Relaxed structures: I4/mmm TiAl3(101) on P63mc InN(0001)B

5 cells of TiAl3(101) on 8 of InN(0001)B, with [1-3-1] along [11-20]; the film is strained by +1.6% and −4.2% in the plane and +1.0% along its normal. The learned potential PET-MAD placed the film on the substrate, for up to three pairs of terminations. DFT then relaxed up to 6 Å on each side of the interface, with the rest of the substrate held and the rest of the film rigid, and the same atoms of each slab alone.

The interface (60 Al, 64 In, 64 N and 20 Ti atoms), relaxed in r2SCAN+rVV10:
208
Lattice="7.0808 0 0 0 12.2644 0 0 0 50.4" pbc="T T F"
N 1.773 3.069 7.027
N 5.313 9.201 7.027
In 0.16 2.138 8.179
In 3.386 2.135 8.179
In 1.773 4.931 8.178
In 3.7 8.27 8.179
In 6.926 8.268 8.179
In 5.314 11.063 8.178
N 5.313 1.023 8.655
N 1.773 7.155 8.655
In 5.312 5.112 8.815
In 1.771 11.244 8.815
N 1.772 1.009 9.129
N 3.554 4.098 9.129
N 7.07 4.101 9.126
N 5.312 7.142 9.129
N 0.014 10.231 9.129
N 3.529 10.233 9.126
In 5.312 1.023 10.98
In 1.771 7.155 10.98
In 1.77 1.05 11.278
In 0.024 4.076 11.276
In 3.516 4.074 11.277
In 5.31 7.183 11.278
In 3.564 10.208 11.276
In 7.056 10.207 11.277
N 3.585 2.019 11.865
N 7.036 2.022 11.866
N 5.31 5.111 11.889
N 1.769 5.161 11.867
N 0.045 8.151 11.865
N 3.496 8.154 11.866
N 1.77 11.243 11.889
N 5.31 11.293 11.867
In 0 2.044 14.043
In 3.54 2.044 14.043
In 1.77 5.11 14.043
In 5.311 5.11 14.043
In 0 8.176 14.043
In 3.54 8.176 14.043
In 1.77 11.242 14.043
In 5.311 11.242 14.043
N 1.77 1.022 14.737
N 5.311 1.022 14.737
N 0 4.088 14.737
N 3.54 4.088 14.737
N 1.77 7.154 14.737
N 5.311 7.154 14.737
N 0 10.22 14.737
N 3.54 10.22 14.737
In 1.77 1.022 16.905
In 5.311 1.022 16.905
In 0 4.088 16.905
In 3.54 4.088 16.905
In 1.77 7.154 16.905
In 5.311 7.154 16.905
In 0 10.22 16.905
In 3.54 10.22 16.905
N 0 2.044 17.599
N 3.54 2.044 17.599
N 1.77 5.11 17.599
N 5.311 5.11 17.599
N 0 8.176 17.599
N 3.54 8.176 17.599
N 1.77 11.242 17.599
N 5.311 11.242 17.599
In 0 2.044 19.766
In 3.54 2.044 19.766
In 1.77 5.11 19.766
In 5.311 5.11 19.766
In 0 8.176 19.766
In 3.54 8.176 19.766
In 1.77 11.242 19.766
In 5.311 11.242 19.766
N 1.77 1.022 20.46
N 5.311 1.022 20.46
N 0 4.088 20.46
N 3.54 4.088 20.46
N 1.77 7.154 20.46
N 5.311 7.154 20.46
N 0 10.22 20.46
N 3.54 10.22 20.46
In 1.77 1.022 22.628
In 5.311 1.022 22.628
In 0 4.088 22.628
In 3.54 4.088 22.628
In 1.77 7.154 22.628
In 5.311 7.154 22.628
In 0 10.22 22.628
In 3.54 10.22 22.628
N 0 2.044 23.322
N 3.54 2.044 23.322
N 1.77 5.11 23.322
N 5.311 5.11 23.322
N 0 8.176 23.322
N 3.54 8.176 23.322
N 1.77 11.242 23.322
N 5.311 11.242 23.322
In 3.428 8.141 25.441
In 0.039 2.023 25.494
In 3.639 2.092 25.5
In 1.824 5.106 25.472
In 5.336 5.064 25.501
In 7.028 8.188 25.47
In 1.742 11.217 25.451
In 5.263 11.284 25.503
N 1.852 1.032 26.062
N 5.236 7.14 26.082
N 3.508 10.151 26.143
N 0.064 4.086 26.169
N 1.673 7.133 26.218
N 7.045 10.228 26.207
N 5.37 1.04 26.351
N 3.575 4.115 26.351
In 2.416 0.53 28.068
In 4.946 7.28 28.145
In 0.322 4.069 28.308
In 3.299 10.176 28.31
In 6.548 10.292 28.299
In 1.315 6.97 28.371
In 3.275 4.17 28.545
In 5.757 1.444 28.562
N 3.132 8.1 29.142
N 6.649 8.079 29.103
N 0.695 0.713 29.375
N 3.255 2.119 29.361
N 4.769 5.697 29.617
N 1.332 10.26 29.853
Al 1.611 2.029 30.313
Al 4.682 11.481 30.319
Al 5.776 4.212 30.382
Al 3.208 6.625 30.381
Al 0.234 8.942 30.582
Ti 0.378 11.749 30.788
Ti 4.246 1.999 31.009
Ti 1.367 4.638 31.003
Ti 2.763 9.49 31.022
Ti 5.827 6.868 31.072
Al 6.846 2.446 32.126
Al 5.463 9.713 32.147
Al 2.731 12.213 32.129
Al 3.956 4.746 32.184
Al 1.288 7.218 32.168
Al 5.364 0.201 32.888
Al 2.364 2.647 32.91
Al 6.636 5.106 32.937
Al 3.868 7.568 32.876
Al 1.018 10.057 33.04
Al 0.781 0.518 33.85
Al 4.967 2.928 33.897
Al 2.134 5.39 33.903
Al 6.435 7.846 33.864
Al 3.593 10.314 33.86
Ti 3.357 0.803 34.706
Ti 0.483 3.253 34.715
Ti 4.737 5.707 34.718
Ti 1.944 8.144 34.727
Ti 6.163 10.612 34.753
Al 5.924 1.099 35.611
Al 3.072 3.556 35.623
Al 0.241 6.019 35.63
Al 4.509 8.468 35.615
Al 1.669 10.925 35.627
Al 1.433 1.412 36.501
Al 5.681 3.865 36.501
Al 2.849 6.318 36.501
Al 0.016 8.771 36.501
Al 4.265 11.224 36.501
Al 4.035 1.712 37.381
Al 1.202 4.165 37.381
Al 5.451 6.618 37.381
Al 2.618 9.071 37.381
Al 6.867 11.524 37.381
Ti 6.624 2.024 38.259
Ti 3.792 4.477 38.259
Ti 0.959 6.929 38.259
Ti 5.208 9.382 38.259
Ti 2.375 11.835 38.259
Al 2.125 2.337 39.128
Al 6.374 4.79 39.128
Al 3.542 7.242 39.128
Al 0.709 9.695 39.128
Al 4.958 12.148 39.128
Al 0.475 0.182 40.001
Al 4.724 2.635 40.001
Al 1.891 5.088 40.001
Al 6.14 7.541 40.001
Al 3.308 9.994 40.001
Al 3.065 0.477 40.864
Al 0.233 2.93 40.864
Al 4.481 5.383 40.864
Al 1.649 7.836 40.864
Al 5.897 10.288 40.864
Ti 5.663 0.791 41.765
Ti 2.83 3.244 41.765
Ti 7.079 5.697 41.765
Ti 4.247 8.15 41.765
Ti 1.414 10.602 41.765
Al 1.094 1.046 42.641
Al 5.342 3.499 42.641
Al 2.51 5.952 42.641
Al 6.759 8.405 42.641
Al 3.926 10.858 42.641
Al 3.586 1.158 43.383
Al 0.754 3.611 43.383
Al 5.002 6.064 43.383
Al 2.17 8.516 43.383
Al 6.419 10.969 43.383

The strained slab of I4/mmm TiAl3(101) alone (60 Al and 20 Ti atoms), relaxed in r2SCAN+rVV10:
80
Lattice="7.0808 0 0 0 12.2644 0 0 0 26.88" pbc="T T F"
Al 1.656 1.587 6.901
Al 5.905 4.039 6.901
Al 3.072 6.493 6.901
Al 0.24 8.944 6.901
Al 4.489 11.398 6.901
Ti 4.249 1.823 7.683
Ti 1.417 4.276 7.684
Ti 5.665 6.729 7.683
Ti 2.833 9.182 7.684
Ti 0.001 11.634 7.684
Al 6.827 2.177 8.599
Al 3.995 4.63 8.598
Al 1.163 7.083 8.599
Al 5.411 9.536 8.598
Al 2.579 11.989 8.598
Al 5.188 0.014 9.483
Al 2.355 2.467 9.483
Al 6.604 4.92 9.483
Al 3.771 7.373 9.483
Al 0.939 9.826 9.484
Al 0.7 0.32 10.379
Al 4.948 2.773 10.379
Al 2.116 5.226 10.379
Al 6.364 7.679 10.379
Al 3.532 10.132 10.379
Ti 3.293 0.634 11.27
Ti 0.461 3.087 11.27
Ti 4.71 5.54 11.27
Ti 1.877 7.992 11.27
Ti 6.126 10.445 11.27
Al 5.879 0.949 12.152
Al 3.046 3.402 12.152
Al 0.214 5.855 12.152
Al 4.463 8.308 12.152
Al 1.63 10.76 12.152
Al 1.391 1.253 13.038
Al 5.639 3.706 13.038
Al 2.807 6.159 13.038
Al 7.056 8.612 13.038
Al 4.223 11.065 13.038
Al 3.993 1.553 13.918
Al 1.161 4.006 13.918
Al 5.409 6.459 13.918
Al 2.577 8.912 13.918
Al 6.825 11.365 13.918
Ti 6.582 1.865 14.796
Ti 3.75 4.318 14.796
Ti 0.917 6.771 14.796
Ti 5.166 9.223 14.796
Ti 2.334 11.676 14.796
Al 2.084 2.178 15.665
Al 6.332 4.63 15.665
Al 3.5 7.083 15.665
Al 0.668 9.536 15.665
Al 4.916 11.989 15.665
Al 0.433 0.023 16.538
Al 4.682 2.476 16.538
Al 1.85 4.929 16.538
Al 6.098 7.382 16.538
Al 3.266 9.835 16.538
Al 3.023 0.318 17.401
Al 0.191 2.771 17.401
Al 4.439 5.224 17.401
Al 1.607 7.677 17.401
Al 5.856 10.129 17.401
Ti 5.621 0.632 18.302
Ti 2.789 3.085 18.302
Ti 7.037 5.538 18.302
Ti 4.205 7.991 18.302
Ti 1.373 10.444 18.302
Al 1.052 0.887 19.178
Al 5.301 3.34 19.178
Al 2.468 5.793 19.178
Al 6.717 8.246 19.178
Al 3.885 10.699 19.178
Al 3.545 0.999 19.921
Al 0.712 3.452 19.921
Al 4.961 5.904 19.921
Al 2.128 8.357 19.921
Al 6.377 10.81 19.921

The interface (60 Al, 64 In, 64 N and 20 Ti atoms), relaxed in r2SCAN+rVV10:
208
Lattice="7.0808 0 0 0 12.2644 0 0 0 50.4" pbc="T T F"
N 1.773 3.069 6.701
N 5.313 9.201 6.701
In 0.16 2.138 7.852
In 3.386 2.135 7.853
In 1.773 4.931 7.851
In 3.7 8.27 7.852
In 6.926 8.268 7.853
In 5.314 11.063 7.851
N 5.313 1.023 8.328
N 1.773 7.155 8.328
In 5.312 5.112 8.488
In 1.771 11.244 8.488
N 1.772 1.009 8.802
N 3.554 4.098 8.802
N 7.07 4.101 8.8
N 5.312 7.142 8.802
N 0.014 10.231 8.802
N 3.529 10.233 8.8
In 5.312 1.023 10.653
In 1.771 7.155 10.653
In 0.024 4.076 10.949
In 3.564 10.208 10.949
In 1.77 1.05 10.952
In 3.516 4.074 10.951
In 5.31 7.183 10.952
In 7.056 10.207 10.951
N 3.585 2.019 11.539
N 7.036 2.022 11.54
N 1.769 5.161 11.54
N 0.045 8.151 11.539
N 3.496 8.154 11.54
N 5.31 11.293 11.54
N 5.31 5.111 11.562
N 1.77 11.243 11.562
In 0 2.044 13.717
In 3.54 2.044 13.717
In 1.77 5.11 13.717
In 5.311 5.11 13.717
In 0 8.176 13.717
In 3.54 8.176 13.717
In 1.77 11.242 13.717
In 5.311 11.242 13.717
N 1.77 1.022 14.411
N 5.311 1.022 14.411
N 0 4.088 14.411
N 3.54 4.088 14.411
N 1.77 7.154 14.411
N 5.311 7.154 14.411
N 0 10.22 14.411
N 3.54 10.22 14.411
In 1.77 1.022 16.578
In 5.311 1.022 16.578
In 0 4.088 16.578
In 3.54 4.088 16.578
In 1.77 7.154 16.578
In 5.311 7.154 16.578
In 0 10.22 16.578
In 3.54 10.22 16.578
N 0 2.044 17.272
N 3.54 2.044 17.272
N 1.77 5.11 17.272
N 5.311 5.11 17.272
N 0 8.176 17.272
N 3.54 8.176 17.272
N 1.77 11.242 17.272
N 5.311 11.242 17.272
In 0 2.044 19.44
In 3.54 2.044 19.44
In 1.77 5.11 19.44
In 5.311 5.11 19.44
In 0 8.176 19.44
In 3.54 8.176 19.44
In 1.77 11.242 19.44
In 5.311 11.242 19.44
N 1.77 1.022 20.134
N 5.311 1.022 20.134
N 0 4.088 20.134
N 3.54 4.088 20.134
N 1.77 7.154 20.134
N 5.311 7.154 20.134
N 0 10.22 20.134
N 3.54 10.22 20.134
In 1.77 1.022 22.301
In 5.311 1.022 22.301
In 0 4.088 22.301
In 3.54 4.088 22.301
In 1.77 7.154 22.301
In 5.311 7.154 22.301
In 0 10.22 22.301
In 3.54 10.22 22.301
N 0 2.044 22.995
N 3.54 2.044 22.995
N 1.77 5.11 22.995
N 5.311 5.11 22.995
N 0 8.176 22.995
N 3.54 8.176 22.995
N 1.77 11.242 22.995
N 5.311 11.242 22.995
In 1.801 5.082 25.139
In 3.489 8.198 25.143
In 1.783 11.239 25.148
In 5.288 11.268 25.14
In 3.596 2.041 25.178
In 0.066 2.057 25.16
In 5.285 5.089 25.174
In 7.013 8.184 25.17
N 1.726 7.144 25.744
N 5.384 1.042 25.844
N 0.004 4.104 25.813
N 5.229 7.141 25.82
N 7.073 10.25 25.758
N 1.829 1.006 25.864
N 3.543 10.228 25.932
N 3.535 4.056 25.989
In 1.526 6.966 27.873
In 6.861 10.494 27.897
In 5.689 0.943 28.01
In 1.941 0.952 28.016
In 0.188 4.342 27.967
In 5.065 7.17 27.965
In 3.469 10.139 28.118
In 3.593 3.896 28.204
N 6.869 8.332 28.303
N 0.32 2.261 28.651
N 5.321 5.149 28.692
N 3.211 8.052 28.709
N 3.839 1.73 28.773
N 1.692 11.183 28.82
Al 0.04 8.465 30.068
Al 0.749 2.607 30.435
Al 3.931 0.996 30.521
Al 5.292 5.23 30.547
Al 2.792 8.116 30.558
Al 1.881 11.073 30.722
Al 6.409 0.613 31.536
Al 3.345 3.393 31.482
Al 0.845 5.502 31.483
Al 5.129 7.961 31.675
Ti 4.618 10.848 32.163
Ti 1.887 1.059 32.401
Ti 6.124 3.432 32.431
Ti 3.373 5.942 32.42
Ti 0.64 8.25 32.427
Al 0.313 11.058 33.129
Al 4.456 1.377 33.228
Al 1.627 3.778 33.349
Al 5.994 6.155 33.306
Al 3.125 8.732 33.259
Al 7.067 1.588 34.135
Al 5.726 9.028 34.097
Al 2.853 11.451 34.097
Al 4.243 4.081 34.161
Al 1.48 6.494 34.192
Al 2.608 1.928 35.026
Al 4.073 6.869 35.02
Al 1.222 9.298 35.001
Al 5.465 11.732 34.959
Al 6.864 4.374 35.069
Ti 5.209 2.247 35.9
Ti 2.39 4.699 35.94
Ti 6.646 7.163 35.909
Ti 3.811 9.625 35.89
Ti 0.966 12.053 35.881
Al 3.558 0.116 36.787
Al 0.726 2.569 36.787
Al 4.974 5.022 36.787
Al 2.142 7.474 36.787
Al 6.391 9.927 36.787
Al 6.165 0.42 37.673
Al 3.333 2.873 37.673
Al 0.5 5.326 37.673
Al 4.749 7.779 37.673
Al 1.916 10.232 37.673
Al 1.686 0.72 38.554
Al 5.934 3.173 38.554
Al 3.102 5.626 38.554
Al 0.27 8.079 38.554
Al 4.518 10.532 38.554
Ti 4.267 1.033 39.415
Ti 1.434 3.486 39.415
Ti 5.683 5.939 39.415
Ti 2.85 8.392 39.415
Ti 0.018 10.844 39.415
Al 6.852 1.351 40.301
Al 4.02 3.803 40.301
Al 1.187 6.256 40.301
Al 5.436 8.709 40.301
Al 2.603 11.162 40.301
Al 2.378 1.659 41.173
Al 6.626 4.112 41.173
Al 3.794 6.565 41.173
Al 0.962 9.018 41.173
Al 5.21 11.471 41.173
Al 4.985 1.959 42.082
Al 2.153 4.412 42.082
Al 6.401 6.864 42.082
Al 3.569 9.317 42.082
Al 0.737 11.77 42.082
Ti 0.471 2.278 42.95
Ti 4.719 4.731 42.95
Ti 1.887 7.184 42.95
Ti 6.136 9.636 42.95
Ti 3.303 12.089 42.95
Al 5.879 0.054 43.76
Al 3.047 2.507 43.76
Al 0.215 4.96 43.76
Al 4.463 7.413 43.76
Al 1.631 9.866 43.76

The strained slab of I4/mmm TiAl3(101) alone (60 Al and 20 Ti atoms), relaxed in r2SCAN+rVV10:
80
Lattice="7.0808 0 0 0 12.2644 0 0 0 26.88" pbc="T T F"
Al 0.907 1.014 6.918
Al 5.156 3.467 6.918
Al 2.323 5.92 6.918
Al 6.572 8.373 6.918
Al 3.739 10.826 6.918
Al 3.382 1.106 7.652
Al 0.549 3.559 7.652
Al 4.798 6.012 7.652
Al 1.966 8.465 7.652
Al 6.214 10.918 7.652
Ti 5.901 1.361 8.527
Ti 3.069 3.814 8.527
Ti 0.236 6.267 8.527
Ti 4.485 8.72 8.527
Ti 1.652 11.172 8.527
Al 1.416 1.679 9.455
Al 5.664 4.132 9.455
Al 2.832 6.585 9.455
Al 0 9.037 9.455
Al 4.248 11.49 9.455
Al 4.018 1.986 10.304
Al 1.186 4.439 10.304
Al 5.434 6.891 10.304
Al 2.602 9.344 10.304
Al 6.851 11.797 10.304
Al 6.603 2.274 11.192
Al 3.771 4.727 11.192
Al 0.938 7.18 11.192
Al 5.187 9.633 11.192
Al 2.355 12.086 11.192
Ti 4.945 0.138 12.071
Ti 2.112 2.591 12.071
Ti 6.361 5.043 12.071
Ti 3.529 7.496 12.071
Ti 0.696 9.949 12.071
Al 0.447 0.454 12.95
Al 4.695 2.906 12.95
Al 1.863 5.359 12.95
Al 6.111 7.812 12.95
Al 3.279 10.265 12.95
Al 3.053 0.758 13.837
Al 0.221 3.211 13.837
Al 4.469 5.664 13.837
Al 1.637 8.117 13.837
Al 5.885 10.569 13.837
Al 5.655 1.058 14.718
Al 2.823 3.511 14.718
Al 7.071 5.964 14.718
Al 4.239 8.417 14.718
Al 1.407 10.87 14.718
Ti 1.155 1.371 15.578
Ti 5.403 3.823 15.578
Ti 2.571 6.276 15.578
Ti 6.819 8.729 15.578
Ti 3.987 11.182 15.578
Al 3.74 1.688 16.465
Al 0.908 4.141 16.465
Al 5.157 6.594 16.465
Al 2.324 9.047 16.465
Al 6.573 11.5 16.465
Al 6.347 1.997 17.337
Al 3.515 4.45 17.337
Al 0.682 6.903 17.337
Al 4.931 9.356 17.337
Al 2.098 11.809 17.337
Al 1.874 2.296 18.246
Al 6.122 4.749 18.246
Al 3.29 7.202 18.246
Al 0.457 9.655 18.246
Al 4.706 12.108 18.246
Ti 0.191 0.163 19.114
Ti 4.44 2.615 19.114
Ti 1.607 5.068 19.114
Ti 5.856 7.521 19.114
Ti 3.024 9.974 19.114
Al 2.768 0.392 19.924
Al 7.016 2.845 19.924
Al 4.184 5.298 19.924
Al 1.351 7.751 19.924
Al 5.6 10.203 19.924

The interface (60 Al, 64 In, 64 N and 20 Ti atoms), relaxed in r2SCAN+rVV10:
208
Lattice="7.0808 0 0 0 12.2644 0 0 0 50.4" pbc="T T F"
In 1.82 0.994 7.241
In 5.258 0.995 7.244
In 0.003 4.152 7.243
In 1.717 7.127 7.244
In 5.361 7.126 7.241
In 3.543 10.284 7.243
N 7.08 2.046 7.562
N 3.538 2.089 7.561
N 1.81 5.092 7.558
N 5.274 5.089 7.557
N 3.539 8.178 7.562
N 7.079 8.221 7.561
N 1.734 11.221 7.557
N 5.351 11.224 7.558
In 3.54 2.089 9.716
In 1.809 5.09 9.714
In 5.272 5.088 9.715
In -0.001 8.221 9.716
In 1.732 11.22 9.715
In 5.349 11.222 9.714
In 0 2.046 9.843
In 3.541 8.178 9.843
N 1.778 1.018 10.419
N 5.302 1.019 10.419
N 0.001 4.099 10.419
N 1.762 7.151 10.419
N 5.319 7.151 10.419
N 3.541 10.231 10.419
N 3.539 4.089 10.464
N 7.08 10.221 10.464
In 1.77 1.022 12.598
In 5.311 1.022 12.598
In 0 4.088 12.598
In 3.54 4.088 12.598
In 1.77 7.154 12.598
In 5.311 7.154 12.598
In 0 10.22 12.598
In 3.54 10.22 12.598
N 0 2.044 13.292
N 3.54 2.044 13.292
N 1.77 5.11 13.292
N 5.311 5.11 13.292
N 0 8.176 13.292
N 3.54 8.176 13.292
N 1.77 11.242 13.292
N 5.311 11.242 13.292
In 0 2.044 15.459
In 3.54 2.044 15.459
In 1.77 5.11 15.459
In 5.311 5.11 15.459
In 0 8.176 15.459
In 3.54 8.176 15.459
In 1.77 11.242 15.459
In 5.311 11.242 15.459
N 1.77 1.022 16.153
N 5.311 1.022 16.153
N 0 4.088 16.153
N 3.54 4.088 16.153
N 1.77 7.154 16.153
N 5.311 7.154 16.153
N 0 10.22 16.153
N 3.54 10.22 16.153
In 1.77 1.022 18.321
In 5.311 1.022 18.321
In 0 4.088 18.321
In 3.54 4.088 18.321
In 1.77 7.154 18.321
In 5.311 7.154 18.321
In 0 10.22 18.321
In 3.54 10.22 18.321
N 0 2.044 19.015
N 3.54 2.044 19.015
N 1.77 5.11 19.015
N 5.311 5.11 19.015
N 0 8.176 19.015
N 3.54 8.176 19.015
N 1.77 11.242 19.015
N 5.311 11.242 19.015
In 0 2.044 21.182
In 3.54 2.044 21.182
In 1.77 5.11 21.182
In 5.311 5.11 21.182
In 0 8.176 21.182
In 3.54 8.176 21.182
In 1.77 11.242 21.182
In 5.311 11.242 21.182
N 1.77 1.022 21.876
N 5.311 1.022 21.876
N 0 4.088 21.876
N 3.54 4.088 21.876
N 1.77 7.154 21.876
N 5.311 7.154 21.876
N 0 10.22 21.876
N 3.54 10.22 21.876
In 1.728 1.008 24.035
In 3.588 4.019 24.007
In 7.048 4.078 23.998
In 1.767 7.175 23.998
In 5.234 7.161 24.033
In 5.313 0.993 24.064
In 3.514 10.217 24.066
In 7.073 10.228 24.051
N 1.792 5.085 24.507
N 7.046 8.149 24.649
N 3.512 1.982 24.745
N 5.305 5.116 24.728
N 7.066 2.071 24.809
N 5.293 11.217 24.792
N 1.755 11.253 24.817
N 3.482 8.181 24.854
In 1.873 5.033 26.582
In 7.043 8.084 26.766
In 3.447 1.899 26.892
In 5.335 5.118 26.882
In 0.002 2.217 26.975
In 5.318 11.151 26.959
In 1.723 11.259 27
In 3.36 8.13 27.055
N 3.573 3.992 27.367
N 0.013 10.082 27.536
N 5.311 1.017 27.561
N 1.6 6.902 27.636
N 5.227 7.173 27.6
N 0.113 4.341 27.679
N 1.624 1.042 27.847
N 3.5 10.227 27.779
Al 0.646 5.784 28.951
Al 5.487 1.191 29.363
Al 5.445 7.454 29.43
In 3.346 3.906 29.451
Al 1.224 0.952 29.741
In 0.284 9.491 29.654
Al 3.565 10.229 29.667
Al 0.539 3.612 30.938
Al 2.215 8.192 30.967
Al 3.473 1.039 31.113
Al 6.03 11.196 31.073
Al 4.611 5.837 31.171
Ti 0.18 6.395 31.588
Ti 4.651 8.744 31.719
Ti 1.738 11.182 31.706
Ti 6.039 1.429 31.807
Ti 3.095 3.802 32
Al 1.476 1.746 32.724
Al 0.093 9.112 32.689
Al 5.73 4.124 32.753
Al 2.825 6.582 32.838
Al 4.267 11.513 32.844
Al 2.677 9.356 33.539
Al 4.107 1.987 33.632
Al 1.176 4.527 33.593
Al 5.505 6.936 33.589
Al 6.933 11.84 33.584
Al 6.681 2.312 34.514
Al 3.841 4.764 34.519
Al 0.976 7.261 34.517
Al 5.273 9.663 34.49
Al 2.404 12.137 34.51
Ti 5.017 0.172 35.388
Ti 2.177 2.654 35.36
Ti 6.415 5.099 35.388
Ti 3.589 7.547 35.373
Ti 0.77 9.994 35.358
Al 0.509 0.499 36.261
Al 4.758 2.952 36.261
Al 1.925 5.405 36.261
Al 6.174 7.858 36.261
Al 3.342 10.311 36.261
Al 3.116 0.804 37.148
Al 0.283 3.257 37.148
Al 4.532 5.71 37.148
Al 1.7 8.162 37.148
Al 5.948 10.615 37.148
Al 5.718 1.104 38.029
Al 2.885 3.557 38.029
Al 0.053 6.01 38.029
Al 4.302 8.463 38.029
Al 1.469 10.915 38.029
Ti 1.218 1.416 38.889
Ti 5.466 3.869 38.889
Ti 2.634 6.322 38.889
Ti 6.882 8.775 38.889
Ti 4.05 11.228 38.889
Al 3.803 1.734 39.776
Al 0.971 4.187 39.776
Al 5.219 6.64 39.776
Al 2.387 9.093 39.776
Al 6.635 11.546 39.776
Al 6.41 2.043 40.648
Al 3.577 4.496 40.648
Al 0.745 6.949 40.648
Al 4.993 9.401 40.648
Al 2.161 11.854 40.648
Al 1.936 2.342 41.557
Al 6.185 4.795 41.557
Al 3.353 7.248 41.557
Al 0.52 9.701 41.557
Al 4.769 12.154 41.557
Ti 0.254 0.208 42.425
Ti 4.503 2.661 42.425
Ti 1.67 5.114 42.425
Ti 5.919 7.567 42.425
Ti 3.086 10.02 42.425
Al 2.83 0.438 43.235
Al 7.079 2.891 43.235
Al 4.246 5.343 43.235
Al 1.414 7.796 43.235
Al 5.663 10.249 43.235
